Relaxed structures: P6/mmm TaB2(0001) on P-3m1 TiTe2(0001)

13 cells of TaB2(0001) on 9 of TiTe2(0001), with [2-750] along [11-20]; the film is strained by +2.1% and +2.1% in the plane and −1.2% along its normal. The learned potential PET-MAD placed the film on the substrate, for up to three pairs of terminations. DFT then relaxed up to 6 Å on each side of the interface, with the rest of the substrate held and the rest of the film rigid, and the same atoms of each slab alone.

The interface (104 B, 52 Ta, 36 Te and 18 Ti atoms), relaxed in r2SCAN+rVV10:
210
Lattice="11.347 0 0 -5.6735 9.8268 0 0 0 38.4" pbc="T T F"
Te 1.885 1.087 7.341
Te 5.667 1.087 7.341
Te 9.449 1.087 7.341
Te -0.006 4.363 7.341
Te 3.776 4.363 7.341
Te 7.558 4.363 7.341
Te -1.898 7.639 7.341
Te 1.885 7.639 7.341
Te 5.667 7.639 7.341
Ti 1.88 3.262 9.058
Ti 5.663 3.262 9.058
Ti 9.445 3.262 9.058
Ti -0.011 6.538 9.058
Ti 3.771 6.538 9.058
Ti 7.554 6.538 9.058
Ti -1.902 9.813 9.058
Ti 1.88 9.813 9.058
Ti 5.662 9.813 9.058
Te -0.007 2.182 10.765
Te 3.775 2.182 10.765
Te 7.557 2.182 10.765
Te -1.899 5.458 10.765
Te 1.884 5.458 10.765
Te 5.666 5.458 10.765
Te -3.79 8.733 10.765
Te -0.007 8.733 10.765
Te 3.775 8.733 10.765
Te 5.732 1.063 13.892
Te 1.816 1.243 13.906
Te -2.047 7.578 13.885
Te 9.447 1.153 13.985
Te 7.515 4.323 13.975
Te -0.122 4.41 13.982
Te 3.79 4.371 14.023
Te 1.784 7.61 14.008
Te 5.611 7.732 13.996
Ti 3.728 0.011 15.388
Ti 0.018 0.187 15.639
Ti 1.78 3.459 15.644
Ti 7.412 6.455 15.634
Ti -0.258 6.567 15.638
Ti 3.744 6.597 15.552
Ti 1.974 9.816 15.632
Ti 5.741 3.126 15.651
Ti 9.385 3.301 15.725
Te 3.669 2.116 17.189
Te -3.75 8.751 17.192
Te -0.103 8.838 17.194
Te 5.503 5.34 17.444
Te 1.776 5.647 17.448
Te 3.887 8.728 17.442
Te 7.616 2.062 17.496
Te -0.009 2.377 17.499
Te -2.139 5.453 17.502
Ta 9.376 3.299 19.735
Ta 8.479 0.256 19.815
Ta 1.113 4.044 19.819
Ta 7.192 5.595 19.81
Ta 0.236 1.001 19.886
Ta 3.304 1.796 19.899
Ta 6.283 2.542 19.879
Ta 4.162 4.821 19.912
Ta -1.081 6.36 19.886
Ta 1.951 7.052 19.921
Ta 4.998 7.845 19.92
Ta -3.304 8.616 19.902
Ta -0.234 9.309 19.903
B 6.756 0.791 21.347
B 9.804 1.537 21.303
B 8.066 2.054 21.319
B 1.516 2.285 21.349
B -0.24 2.783 21.323
B 7.639 3.813 21.305
B -0.656 4.548 21.306
B -2.395 5.053 21.319
B 3.704 0.024 21.383
B 1.956 0.53 21.38
B 5.014 1.279 21.381
B 4.568 3.062 21.385
B 2.819 3.542 21.359
B 5.898 4.313 21.353
B 2.396 5.311 21.375
B 0.647 5.798 21.36
B 5.453 6.074 21.372
B 3.7 6.572 21.368
B -2.83 6.825 21.35
B 6.767 7.325 21.36
B 0.226 7.586 21.39
B -1.54 8.086 21.384
B 3.263 8.341 21.371
B 1.518 8.853 21.362
B -5.029 9.083 21.387
B 4.557 9.607 21.352
Ta 8.501 0.285 22.994
Ta 0.2 1.032 23.006
Ta 3.258 1.789 23.022
Ta 6.325 2.552 23.007
Ta 9.377 3.3 22.983
Ta 1.076 4.051 23.001
Ta 4.139 4.812 23.012
Ta 7.2 5.561 22.994
Ta -1.094 6.314 23.009
Ta 1.959 7.076 23.016
Ta 5.014 7.83 23.012
Ta -3.275 8.586 23.022
Ta -0.223 9.351 23.022
B 3.703 0.023 24.63
B 1.957 0.527 24.63
B 6.757 0.779 24.63
B 5.012 1.283 24.63
B 9.812 1.535 24.63
B 8.067 2.039 24.63
B 1.52 2.291 24.63
B -0.225 2.795 24.63
B 4.575 3.047 24.63
B 2.83 3.551 24.63
B 7.63 3.803 24.63
B 5.885 4.307 24.63
B -0.662 4.559 24.63
B -2.407 5.063 24.63
B 2.393 5.315 24.63
B 0.648 5.819 24.63
B 5.448 6.071 24.63
B 3.703 6.575 24.63
B -2.844 6.827 24.63
B 6.757 7.331 24.63
B 0.211 7.582 24.63
B -1.535 8.086 24.63
B 3.266 8.338 24.63
B 1.52 8.842 24.63
B -5.026 9.094 24.63
B 4.575 9.598 24.63
Ta 8.503 0.275 26.265
Ta 0.211 1.031 26.265
Ta 3.266 1.787 26.265
Ta 6.321 2.543 26.265
Ta 9.376 3.299 26.265
Ta 1.084 4.055 26.265
Ta 4.139 4.811 26.265
Ta 7.194 5.567 26.265
Ta -1.098 6.323 26.265
Ta 1.957 7.079 26.265
Ta 5.012 7.835 26.265
Ta -3.28 8.59 26.265
Ta -0.225 9.346 26.265
B 3.701 0.023 27.881
B 1.957 0.527 27.881
B 6.756 0.779 27.881
B 5.011 1.283 27.881
B 9.811 1.535 27.881
B 8.066 2.039 27.881
B 1.519 2.291 27.881
B -0.226 2.794 27.881
B 4.574 3.047 27.881
B 2.829 3.55 27.881
B 7.629 3.803 27.881
B 5.884 4.306 27.881
B -0.663 4.559 27.881
B -2.408 5.062 27.881
B 2.392 5.314 27.881
B 0.647 5.818 27.881
B 5.447 6.07 27.881
B 3.702 6.574 27.881
B -2.845 6.826 27.881
B 6.757 7.33 27.881
B 0.21 7.582 27.881
B -1.535 8.086 27.881
B 3.265 8.338 27.881
B 1.52 8.842 27.881
B -5.027 9.094 27.881
B 4.575 9.598 27.881
Ta 8.503 0.272 29.491
Ta 0.211 1.028 29.491
Ta 3.266 1.784 29.491
Ta 6.321 2.54 29.491
Ta 9.376 3.296 29.491
Ta 1.084 4.052 29.491
Ta 4.139 4.808 29.491
Ta 7.194 5.564 29.491
Ta -1.098 6.32 29.491
Ta 1.957 7.075 29.491
Ta 5.012 7.831 29.491
Ta -3.28 8.587 29.491
Ta -0.225 9.343 29.491
B 3.703 0.021 31.091
B 1.959 0.526 31.091
B 6.758 0.776 31.091
B 5.014 1.282 31.091
B 9.813 1.532 31.091
B 8.069 2.038 31.091
B 1.521 2.288 31.091
B -0.223 2.794 31.091
B 4.576 3.044 31.091
B 2.832 3.55 31.091
B 7.631 3.8 31.091
B 5.887 4.306 31.091
B -0.661 4.556 31.091
B -2.405 5.062 31.091
B 2.394 5.312 31.091
B 0.649 5.818 31.091
B 5.449 6.068 31.091
B 3.704 6.574 31.091
B -2.843 6.824 31.091
B 6.759 7.33 31.091
B 0.212 7.58 31.091
B -1.533 8.085 31.091
B 3.267 8.335 31.091
B 1.522 8.841 31.091
B -5.025 9.091 31.091
B 4.577 9.597 31.091

The strained slab of P6/mmm TaB2(0001) alone (104 B and 52 Ta atoms), relaxed in r2SCAN+rVV10:
156
Lattice="11.347 0 0 -5.6735 9.8268 0 0 0 25.6" pbc="T T F"
Ta 8.489 0.283 7.237
Ta 0.197 1.039 7.236
Ta 3.252 1.794 7.237
Ta 6.307 2.55 7.237
Ta 9.362 3.306 7.237
Ta 1.07 4.062 7.237
Ta 4.125 4.818 7.237
Ta 7.18 5.574 7.236
Ta -1.112 6.33 7.237
Ta 1.943 7.086 7.237
Ta 4.998 7.842 7.237
Ta -3.294 8.598 7.237
Ta -0.239 9.354 7.237
B 3.691 0.033 8.702
B 1.94 0.533 8.702
B 6.746 0.788 8.702
B 4.995 1.289 8.702
B 9.801 1.544 8.702
B 8.05 2.045 8.702
B 1.509 2.3 8.702
B -0.242 2.8 8.702
B 4.564 3.056 8.702
B 2.813 3.556 8.702
B 7.619 3.812 8.702
B 5.868 4.312 8.702
B -0.674 4.568 8.702
B -2.424 5.068 8.702
B 2.381 5.324 8.702
B 0.631 5.824 8.702
B 5.436 6.08 8.702
B 3.686 6.58 8.702
B -2.856 6.836 8.702
B 6.741 7.336 8.702
B 0.199 7.591 8.702
B -1.551 8.092 8.702
B 3.254 8.347 8.702
B 1.504 8.848 8.702
B -5.038 9.103 8.702
B 4.559 9.604 8.702
Ta 8.489 0.283 10.361
Ta 0.197 1.039 10.361
Ta 3.252 1.794 10.361
Ta 6.307 2.55 10.361
Ta 9.362 3.306 10.361
Ta 1.07 4.062 10.361
Ta 4.125 4.818 10.361
Ta 7.18 5.574 10.361
Ta -1.112 6.33 10.361
Ta 1.943 7.086 10.361
Ta 4.998 7.842 10.361
Ta -3.294 8.598 10.361
Ta -0.239 9.354 10.361
B 3.689 0.031 11.985
B 1.943 0.535 11.985
B 6.743 0.787 11.985
B 4.998 1.29 11.985
B 9.799 1.542 11.985
B 8.053 2.046 11.985
B 1.506 2.298 11.985
B -0.239 2.802 11.985
B 4.561 3.054 11.985
B 2.816 3.558 11.985
B 7.616 3.81 11.985
B 5.871 4.314 11.985
B -0.676 4.566 11.985
B -2.421 5.07 11.985
B 2.379 5.322 11.985
B 0.634 5.826 11.985
B 5.434 6.078 11.985
B 3.689 6.582 11.985
B -2.858 6.834 11.985
B 6.744 7.338 11.985
B 0.197 7.59 11.985
B -1.548 8.094 11.985
B 3.252 8.346 11.985
B 1.507 8.85 11.985
B -5.04 9.101 11.985
B 4.561 9.605 11.985
Ta 8.489 0.283 13.619
Ta 0.197 1.038 13.619
Ta 3.252 1.794 13.619
Ta 6.307 2.55 13.619
Ta 9.362 3.306 13.619
Ta 1.07 4.062 13.619
Ta 4.125 4.818 13.619
Ta 7.18 5.574 13.619
Ta -1.112 6.33 13.619
Ta 1.943 7.086 13.619
Ta 4.998 7.842 13.619
Ta -3.294 8.598 13.619
Ta -0.239 9.354 13.619
B 3.688 0.03 15.235
B 1.943 0.534 15.235
B 6.742 0.786 15.235
B 4.998 1.29 15.235
B 9.797 1.542 15.235
B 8.053 2.046 15.235
B 1.505 2.298 15.235
B -0.239 2.802 15.235
B 4.56 3.054 15.235
B 2.816 3.558 15.235
B 7.615 3.81 15.235
B 5.87 4.314 15.235
B -0.677 4.566 15.235
B -2.422 5.069 15.235
B 2.378 5.322 15.235
B 0.633 5.825 15.235
B 5.433 6.077 15.235
B 3.688 6.581 15.235
B -2.859 6.833 15.235
B 6.743 7.337 15.235
B 0.196 7.589 15.235
B -1.549 8.093 15.235
B 3.251 8.345 15.235
B 1.506 8.849 15.235
B -5.041 9.101 15.235
B 4.561 9.605 15.235
Ta 8.489 0.28 16.846
Ta 0.197 1.035 16.846
Ta 3.252 1.791 16.846
Ta 6.307 2.547 16.846
Ta 9.362 3.303 16.846
Ta 1.07 4.059 16.846
Ta 4.125 4.815 16.846
Ta 7.18 5.571 16.846
Ta -1.112 6.327 16.846
Ta 1.943 7.083 16.846
Ta 4.998 7.839 16.846
Ta -3.294 8.595 16.846
Ta -0.239 9.35 16.846
B 3.689 0.028 18.446
B 1.945 0.534 18.446
B 6.744 0.784 18.446
B 5 1.29 18.446
B 9.799 1.54 18.446
B 8.055 2.046 18.446
B 1.507 2.295 18.446
B -0.237 2.801 18.446
B 4.562 3.051 18.446
B 2.818 3.557 18.446
B 7.617 3.807 18.446
B 5.873 4.313 18.446
B -0.675 4.563 18.446
B -2.419 5.069 18.446
B 2.38 5.319 18.446
B 0.636 5.825 18.446
B 5.435 6.075 18.446
B 3.691 6.581 18.446
B -2.857 6.831 18.446
B 6.746 7.337 18.446
B 0.198 7.587 18.446
B -1.546 8.093 18.446
B 3.253 8.343 18.446
B 1.508 8.849 18.446
B -5.039 9.099 18.446
B 4.563 9.604 18.446
